Relaxed structures: Pnma Ca3SiO(100) on F-43m ZnSe(110)

1 cell of Ca3SiO(100) on 3 of ZnSe(110), with [001] along [1-1-2]; the film is strained by +4.3% and +3.9% in the plane and −1.5% along its normal. The learned potential PET-MAD placed the film on the substrate, for up to three pairs of terminations. DFT then relaxed up to 6 Å on each side of the interface, with the rest of the substrate held and the rest of the film rigid, and the same atoms of each slab alone.

The interface (42 Ca, 14 O, 30 Se, 14 Si and 30 Zn atoms), relaxed in r2SCAN+rVV10:
130
Lattice="3.9914 5.6447 0 -7.9828 5.6447 0 0 0 56" pbc="T T F"
Se -3.995 4.356 7.211
Se -0.003 4.356 7.211
Se -3.995 10.001 7.211
Zn -2 3.236 7.844
Zn 1.991 3.236 7.844
Zn -2 8.88 7.844
Zn -3.991 5.633 9.28
Zn 0.001 5.633 9.28
Zn -3.991 11.277 9.28
Se -5.988 7.052 9.381
Se -1.996 7.052 9.381
Se 1.995 7.052 9.381
Se -3.991 4.252 11.336
Se 0 4.252 11.336
Se -3.991 9.897 11.336
Zn -1.994 2.833 11.38
Zn 1.997 2.833 11.38
Zn -1.994 8.478 11.38
Zn 0 0 13.349
Se -1.996 1.411 13.349
Zn -3.991 5.645 13.349
Zn 0 5.645 13.349
Se -5.987 7.056 13.349
Se -1.996 7.056 13.349
Zn -1.996 2.822 15.345
Zn 1.996 2.822 15.345
Se -3.991 4.234 15.345
Se 0 4.234 15.345
Zn -1.996 8.467 15.345
Se -3.991 9.878 15.345
Zn 0 0 17.341
Se -1.996 1.411 17.341
Zn -3.991 5.645 17.341
Zn 0 5.645 17.341
Se -5.987 7.056 17.341
Se -1.996 7.056 17.341
Zn -1.996 2.822 19.336
Zn 1.996 2.822 19.336
Se -3.991 4.234 19.336
Se 0 4.234 19.336
Zn -1.996 8.467 19.336
Se -3.991 9.878 19.336
Se -1.968 1.409 21.327
Zn -3.997 5.663 21.294
Se -6.008 7.028 21.316
Se -1.993 7.019 21.271
Zn 0.044 5.623 21.38
Zn -4.015 11.249 21.38
Zn -2.072 8.566 23.122
Zn -1.904 2.9 23.236
Se -3.996 4.172 23.178
Zn 1.949 2.804 23.255
Se 0.067 4.339 23.467
Se -4.081 9.929 23.477
Se -1.998 7.053 25.064
Se -6.051 6.917 25.33
Se -1.813 1.966 25.505
Ca -3.956 5.062 25.826
Zn 3.876 5.492 25.807
Ca 0.764 3.698 26.389
Zn 0.019 6.972 26.387
Zn -3.129 8.35 26.639
Si -4.252 9.777 27.992
O -3.971 5.006 28.082
Ca -2.086 3.448 28.215
Ca -6.007 6.733 28.194
O 0.087 2.483 28.263
Si -0.082 6.382 28.569
Ca -1.22 9.275 29.413
Ca -0.968 0.869 29.608
Ca -2.924 6.254 29.719
Ca 0.838 3.848 29.838
Si -5.925 6.628 31.311
O -2.043 8.021 31.302
Si -2.004 3.721 31.409
O 2.062 5.188 31.387
Ca 0.152 6.836 31.435
Ca -4.105 9.229 31.38
Ca -0.776 0.899 32.899
Ca -5.102 3.946 32.901
Ca 0.883 3.957 33.01
Ca -2.769 6.541 33.002
O 0.017 2.381 34.587
Ca -2.147 3.567 34.591
O -3.976 5.204 34.586
Si 0.014 6.619 34.601
Ca -5.804 6.842 34.584
Si -3.978 9.436 34.565
Ca -0.848 0.807 36.166
Ca -5.179 3.867 36.172
Ca 0.81 3.857 36.275
Ca -2.847 6.455 36.272
Si -5.973 6.618 37.833
Si -1.982 3.791 37.869
O 2.011 5.204 37.854
Ca 0.183 6.841 37.851
O -1.978 8.025 37.854
Ca -4.143 9.212 37.86
Ca -0.776 0.899 39.435
Ca -5.102 3.946 39.437
Ca 0.883 3.957 39.545
Ca -2.769 6.541 39.538
O 0.017 2.381 41.122
Ca -2.147 3.567 41.127
O -3.976 5.204 41.122
Si 0.014 6.619 41.137
Ca -5.804 6.842 41.12
Si -3.978 9.436 41.101
Ca -0.848 0.807 42.702
Ca -5.179 3.867 42.707
Ca 0.81 3.857 42.811
Ca -2.847 6.455 42.807
Si -5.947 6.659 44.298
Si -1.966 3.827 44.359
O 2.018 5.218 44.361
Ca 0.145 6.802 44.37
O -1.977 8.042 44.362
Ca -4.153 9.197 44.355
Ca -0.711 1.038 45.753
Ca -5.006 4.072 45.754
Ca 1.054 4.086 46.346
Ca -2.722 6.75 46.338
Ca -2.056 3.694 47.438
Si 0.16 6.834 47.522
Si -3.871 9.602 47.472
O -0.049 2.245 47.584
O -4.098 5.106 47.585
Ca -5.85 6.793 47.551
Ca 2.831 6.315 48.832
Ca -1.222 9.177 48.833

The strained slab of Pnma Ca3SiO(100) alone (42 Ca, 14 O and 14 Si atoms), relaxed in r2SCAN+rVV10:
70
Lattice="3.9914 5.6447 0 -7.9828 5.6447 0 0 0 35.84" pbc="T T F"
Ca 1.232 4.124 6.933
Ca -2.713 6.915 6.932
O 0.116 2.537 8.175
Ca -2.048 3.671 8.227
O -3.838 5.333 8.174
Si -4.103 9.231 8.249
Si -0.079 6.454 8.278
Ca -5.903 6.684 8.297
Ca -1.014 0.729 9.441
Ca -5.164 3.664 9.444
Ca 0.805 3.694 10.005
Ca -2.975 6.369 10.002
Si -1.993 3.748 11.438
O 2.023 5.2 11.403
Si -5.973 6.583 11.393
Ca 0.186 6.823 11.416
O -1.96 8.016 11.402
Ca -4.068 9.28 11.405
Ca -0.755 0.905 12.965
Ca -5.081 3.953 12.967
Ca 0.904 3.963 13.076
Ca -2.748 6.548 13.069
Si -3.958 9.443 14.632
O 0.038 2.387 14.653
Ca -2.127 3.574 14.657
O -3.955 5.21 14.652
Si 0.035 6.626 14.668
Ca -5.784 6.848 14.651
Ca -0.828 0.814 16.233
Ca -5.159 3.873 16.238
Ca 0.83 3.863 16.342
Ca -2.827 6.461 16.338
Si -1.962 3.797 17.936
O 2.032 5.21 17.92
Si -5.952 6.624 17.9
Ca 0.203 6.848 17.917
O -1.958 8.032 17.921
Ca -4.123 9.218 17.927
Ca -0.755 0.905 19.501
Ca -5.081 3.953 19.503
Ca 0.904 3.963 19.612
Ca -2.748 6.548 19.605
O 0.038 2.387 21.189
Ca -2.127 3.574 21.193
O -3.955 5.21 21.188
Si 0.035 6.626 21.204
Ca -5.784 6.848 21.187
Si -3.958 9.443 21.168
Ca -0.828 0.814 22.768
Ca -5.159 3.873 22.774
Ca 0.83 3.863 22.878
Ca -2.827 6.461 22.874
Si -1.946 3.833 24.425
O 2.039 5.224 24.428
Si -5.927 6.665 24.364
Ca 0.165 6.808 24.437
O -1.956 8.049 24.429
Ca -4.133 9.203 24.421
Ca -0.69 1.044 25.82
Ca -4.985 4.078 25.821
Ca 1.075 4.092 26.413
Ca -2.702 6.757 26.405
Ca -2.036 3.7 27.505
Si -3.85 9.609 27.539
Ca -5.83 6.8 27.617
Si 0.18 6.841 27.589
O -0.028 2.251 27.651
O -4.078 5.113 27.651
Ca 2.852 6.321 28.899
Ca -1.202 9.183 28.9

The interface (42 Ca, 14 O, 30 Se, 14 Si and 30 Zn atoms), relaxed in r2SCAN+rVV10:
130
Lattice="3.9914 5.6447 0 -7.9828 5.6447 0 0 0 56" pbc="T T F"
Se -3.995 4.356 7.2
Se -0.003 4.356 7.2
Se -3.995 10.001 7.2
Zn -2 3.236 7.832
Zn 1.991 3.236 7.832
Zn -2 8.88 7.832
Zn -3.991 5.633 9.268
Zn 0.001 5.633 9.268
Zn -3.991 11.277 9.268
Se -5.988 7.052 9.37
Se -1.996 7.052 9.37
Se 1.995 7.052 9.37
Se -3.991 4.252 11.324
Se 0 4.252 11.324
Se -3.991 9.897 11.324
Zn -1.994 2.833 11.368
Zn 1.997 2.833 11.368
Zn -1.994 8.478 11.368
Zn 0 0 13.338
Se -1.996 1.411 13.338
Zn -3.991 5.645 13.338
Zn 0 5.645 13.338
Se -5.987 7.056 13.338
Se -1.996 7.056 13.338
Zn -1.996 2.822 15.334
Zn 1.996 2.822 15.334
Se -3.991 4.234 15.334
Se 0 4.234 15.334
Zn -1.996 8.467 15.334
Se -3.991 9.878 15.334
Zn 0 0 17.329
Se -1.996 1.411 17.329
Zn -3.991 5.645 17.329
Zn 0 5.645 17.329
Se -5.987 7.056 17.329
Se -1.996 7.056 17.329
Zn -1.996 2.822 19.325
Zn 1.996 2.822 19.325
Se -3.991 4.234 19.325
Se 0 4.234 19.325
Zn -1.996 8.467 19.325
Se -3.991 9.878 19.325
Se -1.971 1.41 21.316
Zn -4 5.663 21.284
Se -6.01 7.03 21.305
Se -1.996 7.021 21.262
Zn 0.041 5.625 21.368
Zn -4.018 11.249 21.37
Zn -2.077 8.568 23.113
Zn 1.945 2.809 23.243
Zn -1.908 2.902 23.226
Se -4 4.174 23.17
Se 0.062 4.343 23.456
Se -4.086 9.933 23.469
Se -2.006 7.058 25.058
Se -6.056 6.929 25.322
Se -1.819 1.972 25.496
Ca -3.968 5.069 25.818
Zn 3.87 5.506 25.799
Ca 0.76 3.711 26.378
Zn 0.012 6.986 26.381
Zn -3.14 8.36 26.63
Si -4.255 9.792 27.984
O -3.976 5.023 28.076
Ca -2.09 3.463 28.208
Ca -6.008 6.751 28.187
O 0.084 2.5 28.255
Si -0.085 6.403 28.565
Ca -1.227 9.291 29.404
Ca -0.968 0.887 29.604
Ca -2.928 6.268 29.717
Ca 0.837 3.868 29.827
Si -5.928 6.646 31.304
O -2.045 8.04 31.298
Si -2.004 3.738 31.403
O 2.06 5.205 31.378
Ca 0.145 6.859 31.429
Ca -4.107 9.245 31.375
Ca -0.79 0.915 32.895
Ca -5.105 3.977 32.893
Ca 0.879 3.979 32.997
Ca -2.775 6.561 33.004
O 0.02 2.395 34.58
Ca -2.132 3.574 34.585
O -3.972 5.219 34.581
Si 0.025 6.629 34.596
Ca -5.808 6.862 34.578
Si -3.971 9.448 34.559
Ca -0.839 0.815 36.166
Ca -5.167 3.878 36.16
Ca 0.824 3.877 36.266
Ca -2.845 6.458 36.269
O 2.015 5.219 37.848
Si -5.964 6.629 37.828
Ca 0.178 6.862 37.845
O -1.975 8.04 37.848
Si -1.976 3.804 37.864
Ca -4.128 9.218 37.854
Ca -0.79 0.915 39.431
Ca -5.105 3.977 39.429
Ca 0.879 3.979 39.533
Ca -2.775 6.561 39.54
O 0.02 2.395 41.116
Ca -2.132 3.574 41.121
O -3.972 5.219 41.117
Si 0.025 6.629 41.131
Ca -5.808 6.862 41.114
Si -3.971 9.448 41.095
Ca -0.839 0.815 42.702
Ca -5.167 3.878 42.696
Ca 0.824 3.877 42.802
Ca -2.845 6.458 42.805
O 2.02 5.212 44.342
Si -6.008 6.652 44.349
O -1.973 8.032 44.343
Si -1.994 3.825 44.38
Ca 0.189 6.862 44.352
Ca -4.127 9.205 44.364
Ca 0.802 3.868 45.832
Ca -5.045 4.029 45.775
Ca -0.878 0.794 46.21
Ca -2.734 6.632 46.288
Si 0.122 6.643 47.503
Si -3.938 9.378 47.499
Ca -2.047 3.623 47.575
O -4.123 4.951 47.63
Ca -5.828 6.78 47.56
O 0.248 2.661 47.654
Ca 1.383 4.284 48.843
Ca -1.29 8.995 48.814

The strained slab of Pnma Ca3SiO(100) alone (42 Ca, 14 O and 14 Si atoms), relaxed in r2SCAN+rVV10:
70
Lattice="3.9914 5.6447 0 -7.9828 5.6447 0 0 0 35.84" pbc="T T F"
Ca 1.227 4.145 6.924
Ca -2.722 6.937 6.925
O 0.111 2.559 8.167
Ca -2.049 3.699 8.224
O -3.845 5.356 8.168
Si -4.109 9.254 8.242
Si -0.087 6.474 8.27
Ca -5.911 6.705 8.29
Ca -1.024 0.753 9.433
Ca -5.169 3.684 9.432
Ca 0.805 3.715 9.995
Ca -2.986 6.394 9.999
Si -1.996 3.772 11.431
O 2.018 5.225 11.393
Si -5.978 6.609 11.387
Ca 0.176 6.849 11.407
O -1.965 8.042 11.395
Ca -4.069 9.306 11.398
Ca -0.771 0.927 12.959
Ca -5.086 3.99 12.957
Ca 0.898 3.992 13.061
Ca -2.756 6.574 13.068
O 0.039 2.408 14.645
Ca -2.113 3.587 14.649
O -3.954 5.232 14.645
Ca -5.79 6.875 14.643
Si -3.953 9.461 14.624
Si 0.044 6.642 14.66
Ca -0.82 0.828 16.23
Ca -5.149 3.891 16.224
Ca 0.842 3.889 16.33
Ca -2.826 6.471 16.334
Si -1.957 3.817 17.928
O 2.034 5.232 17.913
Si -5.945 6.642 17.892
Ca 0.197 6.875 17.91
O -1.956 8.053 17.912
Ca -4.109 9.231 17.919
Ca -0.771 0.927 19.495
Ca -5.086 3.99 19.493
Ca 0.898 3.992 19.597
Ca -2.756 6.574 19.604
O 0.039 2.408 21.18
Ca -2.113 3.587 21.185
O -3.954 5.232 21.181
Si 0.044 6.642 21.196
Ca -5.79 6.875 21.179
Si -3.953 9.461 21.16
Ca -0.82 0.828 22.766
Ca -5.149 3.891 22.76
Ca 0.842 3.889 22.866
Ca -2.826 6.471 22.87
Si -1.975 3.838 24.444
O 2.038 5.225 24.406
Si -5.99 6.665 24.413
Ca 0.208 6.874 24.416
O -1.955 8.045 24.408
Ca -4.108 9.218 24.428
Ca -5.027 4.042 25.839
Ca 0.821 3.88 25.897
Ca -0.86 0.807 26.275
Ca -2.716 6.645 26.352
Ca -2.029 3.636 27.639
Si 0.141 6.656 27.567
Ca -5.81 6.793 27.624
Si -3.919 9.391 27.564
O 0.266 2.674 27.719
O -4.105 4.964 27.695
Ca 1.402 4.297 28.908
Ca -1.271 9.008 28.879

The interface (42 Ca, 14 O, 30 Se, 14 Si and 30 Zn atoms), relaxed in r2SCAN+rVV10:
130
Lattice="3.9914 5.6447 0 -7.9828 5.6447 0 0 0 56" pbc="T T F"
Se -3.995 4.356 7.146
Se -0.003 4.356 7.146
Se -3.995 10.001 7.146
Zn -2 3.236 7.778
Zn 1.991 3.236 7.778
Zn -2 8.88 7.778
Zn -3.991 5.633 9.214
Zn 0.001 5.633 9.214
Zn -3.991 11.277 9.214
Se -5.988 7.052 9.316
Se -1.996 7.052 9.316
Se 1.995 7.052 9.316
Zn -1.994 2.833 11.314
Zn 1.997 2.833 11.314
Se -3.991 4.252 11.271
Se 0 4.252 11.271
Zn -1.994 8.478 11.314
Se -3.991 9.897 11.271
Zn 0 0 13.284
Se -1.996 1.411 13.284
Zn -3.991 5.645 13.284
Zn 0 5.645 13.284
Se -5.987 7.056 13.284
Se -1.996 7.056 13.284
Zn -1.996 2.822 15.279
Zn 1.996 2.822 15.279
Se -3.991 4.234 15.279
Se 0 4.234 15.279
Zn -1.996 8.467 15.279
Se -3.991 9.878 15.279
Zn 0 0 17.275
Se -1.996 1.411 17.275
Zn -3.991 5.645 17.275
Zn 0 5.645 17.275
Se -5.987 7.056 17.275
Se -1.996 7.056 17.275
Zn -1.996 2.822 19.271
Zn 1.996 2.822 19.271
Se -3.991 4.234 19.271
Se 0 4.234 19.271
Zn -1.996 8.467 19.271
Se -3.991 9.878 19.271
Zn -0.014 0.017 21.232
Se -5.991 7.014 21.212
Se 1.942 6.993 21.233
Zn -3.97 5.585 21.349
Zn -0.064 5.58 21.325
Se -2.001 7.035 21.262
Zn 1.896 2.917 23.069
Se -4.022 9.816 23.111
Zn -2.109 2.696 23.217
Zn -1.962 8.505 23.19
Se -0.169 4.202 23.382
Se -3.964 4.275 23.435
Se -5.993 7.095 25.029
Se 1.861 6.716 25.252
Se -1.89 7.533 25.451
Zn -0.239 5.331 25.696
Ca -3.878 10.654 25.774
Ca -3.315 3.438 26.348
Zn -3.992 6.789 26.366
Zn 0.832 2.645 26.652
Si -0.455 3.969 27.942
O -4.11 10.417 28.012
Ca 1.709 6.274 28.102
O -0.048 7.837 28.214
Ca -2.081 9.023 28.182
Si -4.27 5.991 28.473
Ca -5.1 8.928 29.456
Ca -7.188 6.162 29.582
Ca -1.248 6.367 29.605
Ca -3.081 3.465 29.727
O -6.182 7.718 31.24
Ca 0.012 3.684 31.329
O -2.089 4.886 31.345
Si 1.889 6.311 31.25
Si -2.185 9.085 31.324
Ca -4.256 6.152 31.383
Ca -2.994 3.329 32.849
Ca -7.309 6.392 32.851
Ca -1.332 6.39 32.96
Ca -4.986 8.972 32.953
Si -0.136 3.502 34.516
Ca 1.701 6.089 34.534
O -0.135 7.732 34.537
Ca -1.975 9.377 34.541
O -4.127 10.556 34.536
Si -4.132 6.322 34.551
Ca -2.931 3.428 36.116
Ca -7.26 6.491 36.122
Ca -1.263 6.493 36.225
Ca -4.931 9.074 36.222
Ca 0.021 3.733 37.81
O -2.132 4.911 37.804
Ca -4.285 6.089 37.801
Si 1.857 6.322 37.784
O -6.122 7.732 37.804
Si -2.131 9.147 37.819
Ca -2.994 3.329 39.385
Ca -7.309 6.392 39.387
Ca -1.332 6.39 39.496
Ca -4.986 8.972 39.489
Si -0.136 3.502 41.051
Ca 1.701 6.089 41.07
Si -4.132 6.322 41.087
O -0.135 7.732 41.073
Ca -1.975 9.377 41.077
O -4.127 10.556 41.072
Ca -2.931 3.428 42.652
Ca -7.26 6.491 42.658
Ca -1.263 6.493 42.761
Ca -4.931 9.074 42.758
Ca -0.001 3.702 44.332
O -2.123 4.936 44.309
Ca -4.305 6.075 44.294
Si 1.879 6.362 44.303
O -6.113 7.757 44.31
Si -2.105 9.192 44.297
Ca -1.222 6.572 45.775
Ca -4.863 9.152 45.772
Ca -2.904 3.578 46.222
Ca -7.125 6.57 46.226
Ca 1.768 6.201 47.409
Si -4.047 6.454 47.421
Si -0.01 3.697 47.467
O -0.281 7.604 47.569
Ca -2.001 9.338 47.557
O -4.215 10.387 47.568
Ca -1.4 6.025 48.812
Ca -5.332 8.808 48.81

The strained slab of Pnma Ca3SiO(100) alone (42 Ca, 14 O and 14 Si atoms), relaxed in r2SCAN+rVV10:
70
Lattice="3.9914 5.6447 0 -7.9828 5.6447 0 0 0 35.84" pbc="T T F"
Ca -2.925 3.643 6.905
Ca -6.957 6.49 6.905
O -0.069 7.686 8.136
O -4.096 10.532 8.136
Si -4.325 5.937 8.246
Ca 1.696 5.988 8.169
Si -0.297 3.166 8.265
Ca -2.147 9.017 8.258
Ca -1.387 6.037 9.498
Ca -5.211 8.739 9.493
Ca -3.177 3.077 9.936
Ca -7.406 6.065 9.937
Ca -0.055 3.509 11.42
O -2.213 4.685 11.404
Ca -4.311 5.952 11.393
Si 1.755 6.067 11.395
O -6.207 7.51 11.403
Si -2.234 8.893 11.386
Ca -3.062 3.13 12.963
Ca -7.377 6.193 12.965
Ca -1.401 6.192 13.074
Ca -5.055 8.774 13.067
Si -0.204 3.304 14.629
Ca 1.633 5.891 14.648
Si -4.201 6.124 14.665
O -0.203 7.534 14.651
Ca -2.043 9.179 14.655
O -4.196 10.358 14.65
Ca -3 3.229 16.23
Ca -7.328 6.293 16.236
Ca -1.331 6.295 16.339
Ca -4.999 8.876 16.336
Ca -0.048 3.534 17.924
O -2.2 4.713 17.918
Ca -4.354 5.891 17.915
Si 1.788 6.124 17.898
O -6.19 7.534 17.918
Si -2.199 8.949 17.933
Ca -3.062 3.13 19.499
Ca -7.377 6.193 19.501
Ca -1.401 6.192 19.61
Ca -5.055 8.774 19.603
Si -0.204 3.304 21.165
Ca 1.633 5.891 21.184
Si -4.201 6.124 21.201
O -0.203 7.534 21.187
Ca -2.043 9.179 21.191
O -4.196 10.358 21.186
Ca -3 3.229 22.766
Ca -7.328 6.293 22.771
Ca -1.331 6.295 22.875
Ca -4.999 8.876 22.872
Ca -0.069 3.503 24.446
O -2.191 4.737 24.423
Ca -4.374 5.877 24.408
Si 1.81 6.164 24.417
O -6.181 7.558 24.424
Si -2.174 8.993 24.411
Ca -1.29 6.374 25.889
Ca -4.931 8.954 25.886
Ca -2.973 3.38 26.336
Ca -7.193 6.371 26.34
Ca 1.7 6.003 27.523
Si -4.115 6.255 27.535
Si -0.079 3.499 27.581
O -0.35 7.406 27.683
Ca -2.07 9.14 27.671
O -4.284 10.188 27.681
Ca -1.468 5.827 28.926
Ca -5.401 8.61 28.924
